Relaxed structures from a DFT study of the reaction SiCl3CH3(g) → SiCl2CH3* + Cl* (dissociative adsorption) at two neighbouring atoms of a step's edge (bare C and bare C) on otherwise H-covered 4H-SiC(0001) with bilayer steps

They can include metastable forms and reference structures, such as a clean host or a free molecule. Learned potentials proposed many of the starting structures, and made any amorphous part.

A slab (C81Cl3H65Si81, net moment 2 μB), relaxed in r2SCAN+rVV10 with the first 96 atoms held:
230
Lattice="12.2996 0 0 0 21.3035 0 0 0 25" pbc="T T F"
H 0 1.775 6
H 3.075 1.775 6
H 6.15 1.775 6
H 9.225 1.775 6
H 1.537 4.438 6
H 4.612 4.438 6
H 7.687 4.438 6
H 10.762 4.438 6
H 0 7.101 6
H 3.075 7.101 6
H 6.15 7.101 6
H 9.225 7.101 6
H 1.537 9.764 6
H 4.612 9.764 6
H 7.687 9.764 6
H 10.762 9.764 6
H 0 12.427 6
H 3.075 12.427 6
H 6.15 12.427 6
H 9.225 12.427 6
H 1.537 15.09 6
H 4.612 15.09 6
H 7.687 15.09 6
H 10.762 15.09 6
H 0 17.753 6
H 3.075 17.753 6
H 6.15 17.753 6
H 9.225 17.753 6
H 1.537 20.416 6
H 4.612 20.416 6
H 7.687 20.416 6
H 10.762 20.416 6
C 0 1.775 7.08
C 3.075 1.775 7.08
C 6.15 1.775 7.08
C 9.225 1.775 7.08
C 1.537 4.438 7.08
C 4.612 4.438 7.08
C 7.687 4.438 7.08
C 10.762 4.438 7.08
C 0 7.101 7.08
C 3.075 7.101 7.08
C 6.15 7.101 7.08
C 9.225 7.101 7.08
C 1.537 9.764 7.08
C 4.612 9.764 7.08
C 7.687 9.764 7.08
C 10.762 9.764 7.08
C 0 12.427 7.08
C 3.075 12.427 7.08
C 6.15 12.427 7.08
C 9.225 12.427 7.08
C 1.537 15.09 7.08
C 4.612 15.09 7.08
C 7.687 15.09 7.08
C 10.762 15.09 7.08
C 0 17.753 7.08
C 3.075 17.753 7.08
C 6.15 17.753 7.08
C 9.225 17.753 7.08
C 1.537 20.416 7.08
C 4.612 20.416 7.08
C 7.687 20.416 7.08
C 10.762 20.416 7.08
Si 0 0 7.707
Si 3.075 0 7.707
Si 6.15 0 7.707
Si 9.225 0 7.707
Si 1.537 2.663 7.707
Si 4.612 2.663 7.707
Si 7.687 2.663 7.707
Si 10.762 2.663 7.707
Si 0 5.326 7.707
Si 3.075 5.326 7.707
Si 6.15 5.326 7.707
Si 9.225 5.326 7.707
Si 1.537 7.989 7.707
Si 4.612 7.989 7.707
Si 7.687 7.989 7.707
Si 10.762 7.989 7.707
Si 0 10.652 7.707
Si 3.075 10.652 7.707
Si 6.15 10.652 7.707
Si 9.225 10.652 7.707
Si 1.537 13.315 7.707
Si 4.612 13.315 7.707
Si 7.687 13.315 7.707
Si 10.762 13.315 7.707
Si 0 15.978 7.707
Si 3.075 15.978 7.707
Si 6.15 15.978 7.707
Si 9.225 15.978 7.707
Si 1.537 18.641 7.707
Si 4.612 18.641 7.707
Si 7.687 18.641 7.707
Si 10.762 18.641 7.707
C 0 0.006 9.546
C 3.075 0.007 9.546
C 6.15 0.007 9.546
C 9.225 0.007 9.546
C 1.537 2.65 9.579
C 10.762 2.65 9.578
C 4.612 2.651 9.579
C 7.687 2.651 9.579
C 0 5.298 9.602
C 3.074 5.298 9.603
C 6.15 5.299 9.604
C 9.225 5.298 9.603
C 1.538 7.97 9.604
C 4.612 7.963 9.6
C 7.687 7.963 9.599
C 10.762 7.97 9.604
C 0 10.645 9.609
C 3.073 10.646 9.607
C 6.15 10.647 9.604
C 9.227 10.646 9.606
C 1.538 13.32 9.596
C 4.613 13.32 9.596
C 7.687 13.319 9.597
C 10.762 13.32 9.595
C 0 15.994 9.601
C 3.075 15.995 9.599
C 6.15 15.994 9.6
C 9.225 15.994 9.599
C 1.537 18.677 9.65
C 4.613 18.677 9.65
C 7.687 18.677 9.65
C 10.762 18.676 9.649
Si 0 1.756 10.172
Si 3.075 1.757 10.172
Si 6.15 1.757 10.172
Si 9.225 1.756 10.172
Si 1.537 4.401 10.231
Si 4.612 4.402 10.232
Si 7.688 4.402 10.232
Si 10.762 4.4 10.231
Si 0 7.067 10.235
Si 3.073 7.067 10.238
Si 6.15 7.068 10.241
Si 9.226 7.067 10.238
Si 1.537 9.746 10.244
Si 10.762 9.746 10.245
Si 4.613 9.754 10.23
Si 7.688 9.754 10.23
Si -0.001 12.43 10.207
Si 3.077 12.429 10.208
Si 6.15 12.428 10.213
Si 9.224 12.428 10.212
Si 1.538 15.101 10.215
Si 4.612 15.101 10.214
Si 7.688 15.1 10.217
Si 10.762 15.1 10.215
Si 0 17.771 10.245
Si 3.075 17.771 10.244
Si 6.15 17.77 10.245
Si 9.225 17.771 10.245
Si 1.538 20.496 10.257
Si 4.613 20.497 10.257
Si 7.687 20.496 10.257
Si 10.762 20.496 10.257
H 6.145 12.439 11.705
H 9.225 12.45 11.702
H 0 12.463 11.699
H 3.081 12.453 11.701
H 1.541 15.091 11.706
H 4.605 15.094 11.703
H 7.692 15.094 11.706
H 10.761 15.093 11.705
H 0 17.736 11.737
H 3.075 17.735 11.736
H 6.149 17.733 11.738
H 9.225 17.735 11.737
C 0 1.586 12.048
C 3.075 1.587 12.048
C 6.15 1.589 12.048
C 9.225 1.587 12.048
C 1.536 4.292 12.118
C 4.611 4.295 12.12
C 7.689 4.294 12.12
C 10.764 4.292 12.118
C 0 6.994 12.123
C 3.067 6.989 12.128
C 6.149 6.984 12.134
C 9.232 6.988 12.128
C 4.609 9.506 12.062
C 7.693 9.502 12.059
C 1.532 9.644 12.121
C 10.767 9.644 12.122
Si 1.538 0.518 12.347
Si 4.613 0.52 12.347
Si 7.687 0.519 12.347
Si 10.762 0.518 12.347
H 1.526 10.659 12.542
H 10.77 10.659 12.544
Si 0 3.36 12.72
Si 3.074 3.362 12.721
Si 6.15 3.364 12.721
Si 9.226 3.362 12.72
Si 1.531 6.082 12.739
Si 4.606 6.085 12.743
Si 7.694 6.085 12.743
Si 10.768 6.081 12.739
Si -0.001 8.771 12.752
Si 3.061 8.779 12.759
Si 6.152 8.791 12.77
Si 9.238 8.779 12.762
H 4.556 11.825 13.637
H 1.538 21.201 13.698
H 4.613 21.203 13.699
H 7.687 21.203 13.699
H 10.762 21.201 13.698
H 0 3.348 14.21
H 9.227 3.35 14.211
H 3.073 3.35 14.211
H 6.15 3.352 14.211
H 1.528 6.089 14.23
H 4.602 6.09 14.235
H 7.697 6.09 14.235
H 10.772 6.088 14.23
H 0.001 8.771 14.243
H 3.079 8.789 14.249
H 6.151 8.803 14.259
H 9.22 8.786 14.251
Cl 6.039 14.768 14.414
Cl 7.797 11.969 14.475
C 4.614 11.927 14.723
H 3.718 12.437 15.08
H 4.656 10.93 15.167
Si 6.112 12.884 15.187
Cl 6.281 13.025 17.213

A slab (C81Cl3H65Si81, net moment 2 μB), relaxed in r2SCAN+rVV10 with the first 96 atoms held:
230
Lattice="12.2996 0 0 0 21.3035 0 0 0 25" pbc="T T F"
H 0 1.775 6
H 3.075 1.775 6
H 6.15 1.775 6
H 9.225 1.775 6
H 1.537 4.438 6
H 4.612 4.438 6
H 7.687 4.438 6
H 10.762 4.438 6
H 0 7.101 6
H 3.075 7.101 6
H 6.15 7.101 6
H 9.225 7.101 6
H 1.537 9.764 6
H 4.612 9.764 6
H 7.687 9.764 6
H 10.762 9.764 6
H 0 12.427 6
H 3.075 12.427 6
H 6.15 12.427 6
H 9.225 12.427 6
H 1.537 15.09 6
H 4.612 15.09 6
H 7.687 15.09 6
H 10.762 15.09 6
H 0 17.753 6
H 3.075 17.753 6
H 6.15 17.753 6
H 9.225 17.753 6
H 1.537 20.416 6
H 4.612 20.416 6
H 7.687 20.416 6
H 10.762 20.416 6
C 0 1.775 7.08
C 3.075 1.775 7.08
C 6.15 1.775 7.08
C 9.225 1.775 7.08
C 1.537 4.438 7.08
C 4.612 4.438 7.08
C 7.687 4.438 7.08
C 10.762 4.438 7.08
C 0 7.101 7.08
C 3.075 7.101 7.08
C 6.15 7.101 7.08
C 9.225 7.101 7.08
C 1.537 9.764 7.08
C 4.612 9.764 7.08
C 7.687 9.764 7.08
C 10.762 9.764 7.08
C 0 12.427 7.08
C 3.075 12.427 7.08
C 6.15 12.427 7.08
C 9.225 12.427 7.08
C 1.537 15.09 7.08
C 4.612 15.09 7.08
C 7.687 15.09 7.08
C 10.762 15.09 7.08
C 0 17.753 7.08
C 3.075 17.753 7.08
C 6.15 17.753 7.08
C 9.225 17.753 7.08
C 1.537 20.416 7.08
C 4.612 20.416 7.08
C 7.687 20.416 7.08
C 10.762 20.416 7.08
Si 0 0 7.707
Si 3.075 0 7.707
Si 6.15 0 7.707
Si 9.225 0 7.707
Si 1.537 2.663 7.707
Si 4.612 2.663 7.707
Si 7.687 2.663 7.707
Si 10.762 2.663 7.707
Si 0 5.326 7.707
Si 3.075 5.326 7.707
Si 6.15 5.326 7.707
Si 9.225 5.326 7.707
Si 1.537 7.989 7.707
Si 4.612 7.989 7.707
Si 7.687 7.989 7.707
Si 10.762 7.989 7.707
Si 0 10.652 7.707
Si 3.075 10.652 7.707
Si 6.15 10.652 7.707
Si 9.225 10.652 7.707
Si 1.537 13.315 7.707
Si 4.612 13.315 7.707
Si 7.687 13.315 7.707
Si 10.762 13.315 7.707
Si 0 15.978 7.707
Si 3.075 15.978 7.707
Si 6.15 15.978 7.707
Si 9.225 15.978 7.707
Si 1.537 18.641 7.707
Si 4.612 18.641 7.707
Si 7.687 18.641 7.707
Si 10.762 18.641 7.707
C 0 0.006 9.546
C 3.075 0.007 9.546
C 6.15 0.007 9.546
C 9.225 0.007 9.546
C 1.537 2.65 9.578
C 10.762 2.65 9.578
C 4.612 2.651 9.579
C 7.687 2.651 9.579
C 0 5.298 9.602
C 3.074 5.298 9.603
C 6.15 5.299 9.604
C 9.225 5.298 9.602
C 1.538 7.969 9.604
C 4.612 7.963 9.6
C 7.687 7.962 9.598
C 10.762 7.97 9.604
C 0 10.645 9.609
C 3.073 10.646 9.606
C 6.15 10.647 9.603
C 9.227 10.646 9.606
C 1.538 13.32 9.596
C 4.613 13.32 9.597
C 7.687 13.32 9.597
C 10.761 13.32 9.596
C 0 15.994 9.6
C 3.075 15.994 9.6
C 6.15 15.994 9.6
C 9.224 15.994 9.6
C 1.537 18.676 9.649
C 4.612 18.677 9.65
C 7.687 18.677 9.65
C 10.762 18.677 9.649
Si 0 1.756 10.172
Si 3.075 1.757 10.172
Si 6.15 1.757 10.172
Si 9.225 1.757 10.172
Si 1.537 4.401 10.231
Si 4.612 4.402 10.232
Si 7.688 4.402 10.232
Si 10.762 4.401 10.231
Si 0 7.067 10.235
Si 3.074 7.067 10.238
Si 6.15 7.068 10.242
Si 9.226 7.067 10.238
Si 1.537 9.745 10.244
Si 10.762 9.746 10.246
Si 4.613 9.754 10.23
Si 7.688 9.753 10.23
Si -0.001 12.43 10.207
Si 3.075 12.428 10.208
Si 6.15 12.427 10.213
Si 9.224 12.428 10.212
Si 1.537 15.1 10.214
Si 4.613 15.1 10.212
Si 7.687 15.099 10.216
Si 10.762 15.1 10.215
Si 0 17.771 10.245
Si 3.075 17.772 10.245
Si 6.15 17.771 10.245
Si 9.224 17.771 10.245
Si 1.538 20.496 10.257
Si 4.613 20.497 10.258
Si 7.687 20.497 10.258
Si 10.762 20.496 10.257
H 3.075 12.45 11.7
H 6.149 12.437 11.703
H 9.224 12.449 11.702
H 0.001 12.464 11.699
H 1.538 15.092 11.705
H 4.612 15.093 11.704
H 7.686 15.092 11.707
H 10.76 15.091 11.705
H 0 17.735 11.736
H 3.075 17.735 11.737
H 6.149 17.735 11.737
H 9.225 17.736 11.737
C 0 1.586 12.048
C 3.075 1.587 12.048
C 6.15 1.589 12.048
C 9.225 1.587 12.048
C 1.536 4.292 12.118
C 4.611 4.294 12.12
C 7.689 4.295 12.12
C 10.764 4.292 12.118
C 0 6.994 12.123
C 3.068 6.989 12.129
C 6.149 6.984 12.134
C 9.233 6.989 12.128
C 4.609 9.506 12.061
C 7.693 9.503 12.058
C 1.533 9.644 12.121
C 10.767 9.644 12.122
Si 1.538 0.518 12.347
Si 4.613 0.52 12.347
Si 7.687 0.52 12.348
Si 10.762 0.518 12.347
H 1.527 10.659 12.542
H 10.77 10.659 12.545
Si 0 3.36 12.72
Si 3.074 3.362 12.721
Si 6.15 3.365 12.721
Si 9.226 3.362 12.721
Si 1.531 6.082 12.74
Si 4.607 6.085 12.744
Si 7.694 6.086 12.744
Si 10.768 6.082 12.739
Si -0.001 8.771 12.752
Si 3.061 8.779 12.76
Si 6.154 8.792 12.771
Si 9.237 8.78 12.763
H 4.668 13.25 13.713
H 1.538 21.201 13.698
H 4.613 21.203 13.699
H 7.687 21.203 13.699
H 10.762 21.201 13.698
H 4.493 11.492 13.853
H 0 3.348 14.21
H 3.073 3.35 14.211
H 9.226 3.35 14.211
H 6.15 3.352 14.211
H 1.528 6.089 14.231
H 4.603 6.09 14.235
H 7.697 6.09 14.235
H 10.772 6.088 14.23
H 0.002 8.772 14.243
H 3.083 8.796 14.25
H 6.149 8.811 14.259
H 9.219 8.785 14.252
Cl 7.745 12.023 14.414
C 4.579 12.423 14.42
H 3.675 12.562 15.016
Si 6.053 12.361 15.514
Cl 6.292 14.127 16.504
Cl 5.876 10.863 16.883

A slab (C81Cl3H65Si81, net moment 2 μB), relaxed in r2SCAN+rVV10 with the first 96 atoms held:
230
Lattice="12.2996 0 0 0 21.3035 0 0 0 25" pbc="T T F"
H 0 1.775 6
H 3.075 1.775 6
H 6.15 1.775 6
H 9.225 1.775 6
H 1.537 4.438 6
H 4.612 4.438 6
H 7.687 4.438 6
H 10.762 4.438 6
H 0 7.101 6
H 3.075 7.101 6
H 6.15 7.101 6
H 9.225 7.101 6
H 1.537 9.764 6
H 4.612 9.764 6
H 7.687 9.764 6
H 10.762 9.764 6
H 0 12.427 6
H 3.075 12.427 6
H 6.15 12.427 6
H 9.225 12.427 6
H 1.537 15.09 6
H 4.612 15.09 6
H 7.687 15.09 6
H 10.762 15.09 6
H 0 17.753 6
H 3.075 17.753 6
H 6.15 17.753 6
H 9.225 17.753 6
H 1.537 20.416 6
H 4.612 20.416 6
H 7.687 20.416 6
H 10.762 20.416 6
C 0 1.775 7.08
C 3.075 1.775 7.08
C 6.15 1.775 7.08
C 9.225 1.775 7.08
C 1.537 4.438 7.08
C 4.612 4.438 7.08
C 7.687 4.438 7.08
C 10.762 4.438 7.08
C 0 7.101 7.08
C 3.075 7.101 7.08
C 6.15 7.101 7.08
C 9.225 7.101 7.08
C 1.537 9.764 7.08
C 4.612 9.764 7.08
C 7.687 9.764 7.08
C 10.762 9.764 7.08
C 0 12.427 7.08
C 3.075 12.427 7.08
C 6.15 12.427 7.08
C 9.225 12.427 7.08
C 1.537 15.09 7.08
C 4.612 15.09 7.08
C 7.687 15.09 7.08
C 10.762 15.09 7.08
C 0 17.753 7.08
C 3.075 17.753 7.08
C 6.15 17.753 7.08
C 9.225 17.753 7.08
C 1.537 20.416 7.08
C 4.612 20.416 7.08
C 7.687 20.416 7.08
C 10.762 20.416 7.08
Si 0 0 7.707
Si 3.075 0 7.707
Si 6.15 0 7.707
Si 9.225 0 7.707
Si 1.537 2.663 7.707
Si 4.612 2.663 7.707
Si 7.687 2.663 7.707
Si 10.762 2.663 7.707
Si 0 5.326 7.707
Si 3.075 5.326 7.707
Si 6.15 5.326 7.707
Si 9.225 5.326 7.707
Si 1.537 7.989 7.707
Si 4.612 7.989 7.707
Si 7.687 7.989 7.707
Si 10.762 7.989 7.707
Si 0 10.652 7.707
Si 3.075 10.652 7.707
Si 6.15 10.652 7.707
Si 9.225 10.652 7.707
Si 1.537 13.315 7.707
Si 4.612 13.315 7.707
Si 7.687 13.315 7.707
Si 10.762 13.315 7.707
Si 0 15.978 7.707
Si 3.075 15.978 7.707
Si 6.15 15.978 7.707
Si 9.225 15.978 7.707
Si 1.537 18.641 7.707
Si 4.612 18.641 7.707
Si 7.687 18.641 7.707
Si 10.762 18.641 7.707
C 0 0.006 9.546
C 3.075 0.006 9.546
C 6.15 0.007 9.546
C 9.225 0.006 9.546
C 1.538 2.65 9.579
C 10.762 2.65 9.578
C 4.613 2.651 9.579
C 7.687 2.651 9.579
C 0 5.298 9.602
C 3.075 5.298 9.603
C 6.15 5.299 9.604
C 9.225 5.298 9.602
C 1.538 7.97 9.605
C 4.612 7.963 9.601
C 7.687 7.963 9.598
C 10.762 7.969 9.604
C 0 10.645 9.609
C 3.073 10.646 9.606
C 6.15 10.647 9.603
C 9.227 10.646 9.606
C 1.538 13.32 9.596
C 4.613 13.32 9.597
C 7.687 13.319 9.597
C 10.761 13.32 9.596
C 0 15.994 9.6
C 3.075 15.994 9.6
C 6.15 15.994 9.6
C 9.224 15.994 9.6
C 1.538 18.676 9.649
C 4.613 18.677 9.65
C 7.687 18.677 9.65
C 10.762 18.676 9.649
Si 0 1.756 10.172
Si 3.075 1.757 10.172
Si 6.15 1.757 10.173
Si 9.225 1.757 10.172
Si 1.537 4.401 10.231
Si 4.612 4.402 10.232
Si 7.688 4.402 10.232
Si 10.762 4.401 10.231
Si 0 7.067 10.235
Si 3.073 7.068 10.239
Si 6.15 7.069 10.242
Si 9.226 7.067 10.238
Si 1.537 9.745 10.245
Si 10.762 9.746 10.245
Si 4.613 9.754 10.231
Si 7.688 9.753 10.23
Si -0.001 12.43 10.206
Si 3.076 12.428 10.208
Si 6.151 12.426 10.213
Si 9.224 12.428 10.212
Si 1.537 15.1 10.214
Si 4.613 15.1 10.211
Si 7.687 15.099 10.216
Si 10.762 15.1 10.214
Si 0 17.771 10.245
Si 3.075 17.772 10.244
Si 6.15 17.771 10.245
Si 9.225 17.771 10.245
Si 1.538 20.496 10.257
Si 4.613 20.497 10.258
Si 7.687 20.497 10.258
Si 10.762 20.496 10.257
H 6.151 12.436 11.703
H 0.001 12.464 11.698
H 3.075 12.45 11.7
H 9.224 12.45 11.702
H 1.54 15.091 11.705
H 4.613 15.094 11.703
H 7.684 15.09 11.707
H 10.762 15.092 11.705
H 0 17.735 11.736
H 3.075 17.734 11.736
H 6.15 17.734 11.736
H 9.224 17.735 11.736
C 0 1.586 12.047
C 3.075 1.587 12.048
C 6.15 1.589 12.049
C 9.225 1.588 12.048
C 1.537 4.292 12.118
C 4.611 4.295 12.12
C 7.689 4.295 12.12
C 10.763 4.292 12.118
C 0 6.994 12.123
C 3.068 6.99 12.129
C 6.149 6.985 12.134
C 9.233 6.989 12.127
C 4.609 9.507 12.063
C 7.694 9.502 12.058
C 1.533 9.644 12.121
C 10.767 9.644 12.122
Si 1.538 0.518 12.347
Si 4.613 0.52 12.347
Si 7.687 0.52 12.348
Si 10.762 0.518 12.347
H 1.527 10.659 12.542
H 10.769 10.659 12.544
Si 0 3.36 12.719
Si 3.074 3.362 12.721
Si 6.15 3.365 12.722
Si 9.226 3.362 12.721
Si 1.532 6.082 12.739
Si 4.607 6.085 12.745
Si 7.694 6.086 12.744
Si 10.768 6.082 12.739
Si -0.001 8.771 12.752
Si 3.062 8.78 12.761
Si 6.154 8.793 12.773
Si 9.237 8.779 12.762
H 4.768 13.414 13.645
H 1.538 21.201 13.698
H 4.613 21.203 13.699
H 7.687 21.204 13.699
H 10.762 21.202 13.698
H 4.472 11.676 13.831
H 0.001 3.349 14.209
H 3.073 3.35 14.211
H 6.15 3.353 14.212
H 9.227 3.351 14.211
H 1.529 6.089 14.23
H 4.603 6.091 14.236
H 7.697 6.091 14.235
H 10.772 6.088 14.23
H 0.002 8.772 14.243
H 3.081 8.795 14.251
H 6.15 8.811 14.261
H 9.22 8.784 14.251
Cl 7.744 11.954 14.415
C 4.619 12.615 14.373
H 3.725 12.832 14.962
Si 6.078 12.482 15.48
Cl 6.46 14.265 16.391
Cl 5.765 11.067 16.913

A slab (C81Cl3H65Si81, net moment 2 μB), relaxed in r2SCAN+rVV10 with the first 96 atoms held:
230
Lattice="12.2996 0 0 0 21.3035 0 0 0 25" pbc="T T F"
H 0 1.775 6
H 3.075 1.775 6
H 6.15 1.775 6
H 9.225 1.775 6
H 1.537 4.438 6
H 4.612 4.438 6
H 7.687 4.438 6
H 10.762 4.438 6
H 0 7.101 6
H 3.075 7.101 6
H 6.15 7.101 6
H 9.225 7.101 6
H 1.537 9.764 6
H 4.612 9.764 6
H 7.687 9.764 6
H 10.762 9.764 6
H 0 12.427 6
H 3.075 12.427 6
H 6.15 12.427 6
H 9.225 12.427 6
H 1.537 15.09 6
H 4.612 15.09 6
H 7.687 15.09 6
H 10.762 15.09 6
H 0 17.753 6
H 3.075 17.753 6
H 6.15 17.753 6
H 9.225 17.753 6
H 1.537 20.416 6
H 4.612 20.416 6
H 7.687 20.416 6
H 10.762 20.416 6
C 0 1.775 7.08
C 3.075 1.775 7.08
C 6.15 1.775 7.08
C 9.225 1.775 7.08
C 1.537 4.438 7.08
C 4.612 4.438 7.08
C 7.687 4.438 7.08
C 10.762 4.438 7.08
C 0 7.101 7.08
C 3.075 7.101 7.08
C 6.15 7.101 7.08
C 9.225 7.101 7.08
C 1.537 9.764 7.08
C 4.612 9.764 7.08
C 7.687 9.764 7.08
C 10.762 9.764 7.08
C 0 12.427 7.08
C 3.075 12.427 7.08
C 6.15 12.427 7.08
C 9.225 12.427 7.08
C 1.537 15.09 7.08
C 4.612 15.09 7.08
C 7.687 15.09 7.08
C 10.762 15.09 7.08
C 0 17.753 7.08
C 3.075 17.753 7.08
C 6.15 17.753 7.08
C 9.225 17.753 7.08
C 1.537 20.416 7.08
C 4.612 20.416 7.08
C 7.687 20.416 7.08
C 10.762 20.416 7.08
Si 0 0 7.707
Si 3.075 0 7.707
Si 6.15 0 7.707
Si 9.225 0 7.707
Si 1.537 2.663 7.707
Si 4.612 2.663 7.707
Si 7.687 2.663 7.707
Si 10.762 2.663 7.707
Si 0 5.326 7.707
Si 3.075 5.326 7.707
Si 6.15 5.326 7.707
Si 9.225 5.326 7.707
Si 1.537 7.989 7.707
Si 4.612 7.989 7.707
Si 7.687 7.989 7.707
Si 10.762 7.989 7.707
Si 0 10.652 7.707
Si 3.075 10.652 7.707
Si 6.15 10.652 7.707
Si 9.225 10.652 7.707
Si 1.537 13.315 7.707
Si 4.612 13.315 7.707
Si 7.687 13.315 7.707
Si 10.762 13.315 7.707
Si 0 15.978 7.707
Si 3.075 15.978 7.707
Si 6.15 15.978 7.707
Si 9.225 15.978 7.707
Si 1.537 18.641 7.707
Si 4.612 18.641 7.707
Si 7.687 18.641 7.707
Si 10.762 18.641 7.707
C 0 0.006 9.546
C 3.075 0.007 9.546
C 6.15 0.007 9.546
C 9.225 0.006 9.546
C 1.537 2.65 9.578
C 10.762 2.65 9.578
C 4.612 2.651 9.579
C 7.687 2.651 9.579
C 0 5.298 9.602
C 3.074 5.298 9.603
C 6.15 5.299 9.604
C 9.225 5.298 9.603
C 1.537 7.97 9.604
C 4.612 7.963 9.6
C 7.687 7.962 9.599
C 10.762 7.97 9.604
C 0 10.645 9.609
C 3.073 10.646 9.606
C 6.15 10.647 9.603
C 9.227 10.646 9.606
C 1.538 13.321 9.596
C 4.613 13.32 9.597
C 7.687 13.319 9.597
C 10.762 13.321 9.596
C 0.001 15.995 9.599
C 3.076 15.994 9.6
C 6.15 15.994 9.601
C 9.224 15.994 9.601
C 1.538 18.677 9.649
C 4.613 18.677 9.65
C 7.687 18.677 9.649
C 10.762 18.676 9.649
Si 0 1.756 10.172
Si 3.075 1.757 10.172
Si 6.15 1.757 10.172
Si 9.225 1.757 10.172
Si 1.537 4.401 10.231
Si 4.612 4.402 10.232
Si 7.688 4.402 10.232
Si 10.762 4.401 10.231
Si -0.001 7.067 10.235
Si 3.073 7.067 10.238
Si 6.15 7.068 10.242
Si 9.226 7.068 10.239
Si 1.537 9.746 10.244
Si 10.762 9.746 10.245
Si 4.613 9.754 10.229
Si 7.688 9.754 10.23
Si 0 12.43 10.207
Si 3.076 12.428 10.208
Si 6.15 12.426 10.214
Si 9.224 12.428 10.211
Si 1.538 15.101 10.214
Si 4.613 15.1 10.213
Si 7.687 15.099 10.217
Si 10.763 15.101 10.213
Si 0 17.772 10.245
Si 3.075 17.772 10.245
Si 6.15 17.771 10.245
Si 9.225 17.771 10.245
Si 1.538 20.496 10.257
Si 4.613 20.497 10.258
Si 7.687 20.497 10.258
Si 10.762 20.496 10.257
H 6.148 12.437 11.704
H 9.225 12.45 11.702
H 0 12.464 11.699
H 3.077 12.45 11.7
H 1.538 15.093 11.704
H 4.612 15.092 11.705
H 7.685 15.09 11.708
H 10.769 15.099 11.703
H 0 17.735 11.736
H 3.075 17.735 11.736
H 6.15 17.735 11.737
H 9.225 17.736 11.737
C 0 1.586 12.048
C 3.075 1.587 12.048
C 6.15 1.589 12.048
C 9.225 1.587 12.048
C 1.536 4.292 12.118
C 4.611 4.294 12.12
C 7.688 4.295 12.12
C 10.764 4.292 12.118
C 0 6.994 12.123
C 3.067 6.988 12.128
C 6.149 6.984 12.134
C 9.232 6.989 12.128
C 4.608 9.505 12.061
C 7.693 9.503 12.058
C 1.532 9.643 12.121
C 10.767 9.644 12.122
Si 1.538 0.518 12.347
Si 4.613 0.52 12.348
Si 7.687 0.52 12.348
Si 10.762 0.518 12.347
H 1.527 10.658 12.542
H 10.771 10.659 12.544
Si 0 3.36 12.72
Si 3.073 3.362 12.721
Si 6.15 3.364 12.721
Si 9.226 3.362 12.721
Si 1.53 6.082 12.739
Si 4.606 6.084 12.744
Si 7.694 6.085 12.744
Si 10.768 6.082 12.739
Si -0.001 8.771 12.752
Si 3.06 8.778 12.76
Si 6.153 8.791 12.77
Si 9.238 8.781 12.763
H 1.538 21.201 13.698
H 4.613 21.203 13.699
H 7.687 21.203 13.699
H 10.762 21.201 13.698
H 4.651 13.225 13.766
H 4.525 11.46 13.856
H 0 3.348 14.21
H 3.073 3.35 14.211
H 9.226 3.35 14.211
H 6.15 3.352 14.211
H 1.528 6.088 14.231
H 4.602 6.09 14.235
H 7.696 6.09 14.235
H 10.771 6.088 14.23
H 0.001 8.772 14.242
H 3.08 8.794 14.25
H 6.146 8.814 14.258
H 9.222 8.787 14.252
Cl 7.751 12.017 14.443
C 4.582 12.377 14.45
H 3.672 12.473 15.046
Si 6.054 12.321 15.546
Cl 6.268 14.077 16.559
Cl 5.893 10.805 16.897
